Relaxed surfaces of BaSnF6 (R-3)

Miller indices refer to the conventional cell with roughly a = 7.4 Å, c = 7.4 Å. A slab's termination, or an adsorbate's site, needn't be the most stable one. Unless it was free, the lattice is the bulk crystal's, which may come from another functional.

A (11-20) slab (3 Ba, 18 F and 3 Sn atoms), relaxed in r2SCAN:
24
Lattice="4.9333 0 0 -1.2493 6.3993 0 0 0 26.185" pbc="T T F"
F 3.492 1.01 7.958
F -0.212 5.662 8.204
F 2.05 4.582 8.967
Sn 1.246 6.376 9.29
Ba 4.299 3.199 9.473
F 1.647 1.75 9.648
F 3.941 0.53 10.534
F 0.269 5.537 10.817
F 2.83 4.015 11.594
F 0.298 2.662 11.984
F 2.531 1.389 12.749
Ba 0 0 13.092
Sn 1.842 3.2 13.092
F 1.153 5.01 13.436
F 3.385 3.738 14.201
F 0.854 2.384 14.591
F 3.414 0.862 15.368
F -0.257 5.87 15.651
F 2.037 4.649 16.537
Ba -0.615 3.2 16.712
Sn 2.438 0.024 16.894
F 1.634 1.817 17.217
F 3.896 0.738 17.981
F 0.192 5.39 18.227

A (41-50) slab (8 Ba, 48 F and 8 Sn atoms), relaxed in r2SCAN with the first 32 atoms held:
64
Lattice="7.3839 0 0 2.4613 11.3118 0 0 0 28.4103" pbc="T T F"
F 7.392 7.2 11.966
F 4.915 10.589 11.974
F 7.376 2.267 12.098
Sn 1.231 5.656 12.106
Ba 4.923 5.656 12.106
F 2.469 9.045 12.114
F 4.93 0.723 12.238
F 2.454 4.112 12.246
F 4.93 3.16 13.366
F 2.454 6.549 13.373
Ba 2.461 1.616 13.505
Sn 6.153 1.616 13.505
F 7.392 5.005 13.513
F 7.376 9.539 13.498
F 7.376 0.072 13.645
F 4.93 7.995 13.638
F 7.376 2.509 14.773
F 4.93 10.432 14.765
F 4.93 0.965 14.912
F 4.915 5.499 14.897
Ba 2.461 8.888 14.905
Sn 6.153 8.888 14.905
F 2.469 3.955 15.037
F 7.376 7.344 15.045
F 2.469 6.392 16.165
F 7.376 9.781 16.172
F 2.454 1.459 16.297
Sn 3.692 4.848 16.304
Ba 7.384 4.848 16.304
F 4.93 8.237 16.312
F 4.915 3.304 16.444
F 2.469 11.227 16.437
F 5.104 2.951 7.944
F 2.396 1.531 8.083
F 2.452 3.898 9.133
Sn 3.725 2.402 9.235
Ba 7.48 2.441 9.44
F 5.058 10.166 9.358
F 4.94 0.828 9.467
F 2.326 8.954 9.471
F 4.923 3.384 10.511
F 2.596 11.306 10.519
F 2.577 1.772 10.745
Sn 3.707 9.649 10.676
F 7.372 4.794 10.805
F 2.494 6.309 10.773
Ba 7.393 9.772 10.79
F 4.878 8.05 10.861
F 7.428 2.453 17.549
Ba 4.914 0.732 17.62
F 2.429 4.195 17.638
F 4.935 5.71 17.606
Sn 1.215 0.855 17.734
F 2.346 8.732 17.666
F 7.383 7.119 17.899
F 4.788 10.509 17.891
F 2.597 1.549 18.94
F 7.366 9.676 18.944
Ba 4.826 8.062 18.97
F 7.248 0.338 19.052
Sn 8.582 8.102 19.175
F 2.471 6.605 19.277
F 2.527 8.973 20.328
F 7.203 7.553 20.466

A (10-10) slab (5 Ba, 30 F and 5 Sn atoms), relaxed in r2SCAN with the first 14 atoms held:
40
Lattice="7.3839 0 0 0 7.4053 0 0 0 27.3603" pbc="T T F"
F 2.454 5.915 11.971
F 7.376 4.076 12.175
F 2.454 1.116 12.618
F 4.93 2.586 12.604
F 0.008 7.032 13.047
F 4.93 5.192 13.251
Ba 2.461 3.703 13.68
Sn 6.153 3.703 13.68
F 7.376 2.213 14.109
F 4.915 0.373 14.313
F 2.469 6.289 14.742
F 7.376 4.819 14.756
F 4.93 3.329 15.185
F 2.469 1.49 15.389
F 5.045 3.986 7.969
F 2.33 2.643 8.346
F 2.402 5.14 8.993
Sn 3.67 3.675 9.343
Ba 0.037 3.755 9.528
F 4.888 2.173 9.849
F 2.523 0.38 10.107
F 4.877 4.873 10.417
F 7.371 6.3 10.432
F 2.516 3.325 10.939
F 0.006 1.473 11.014
Sn 1.24 7.403 11.518
Ba 4.857 0.014 11.568
Sn 3.683 0.002 15.842
Ba 0.066 7.392 15.792
F 4.916 5.933 16.346
F 2.407 4.08 16.421
F 4.935 1.106 16.928
F 0.046 2.532 16.943
F 2.4 7.025 17.253
F 0.035 5.232 17.512
Ba 4.886 3.651 17.832
Sn 1.253 3.73 18.017
F 2.52 2.265 18.367
F 2.593 4.763 19.015
F 7.261 3.419 19.391
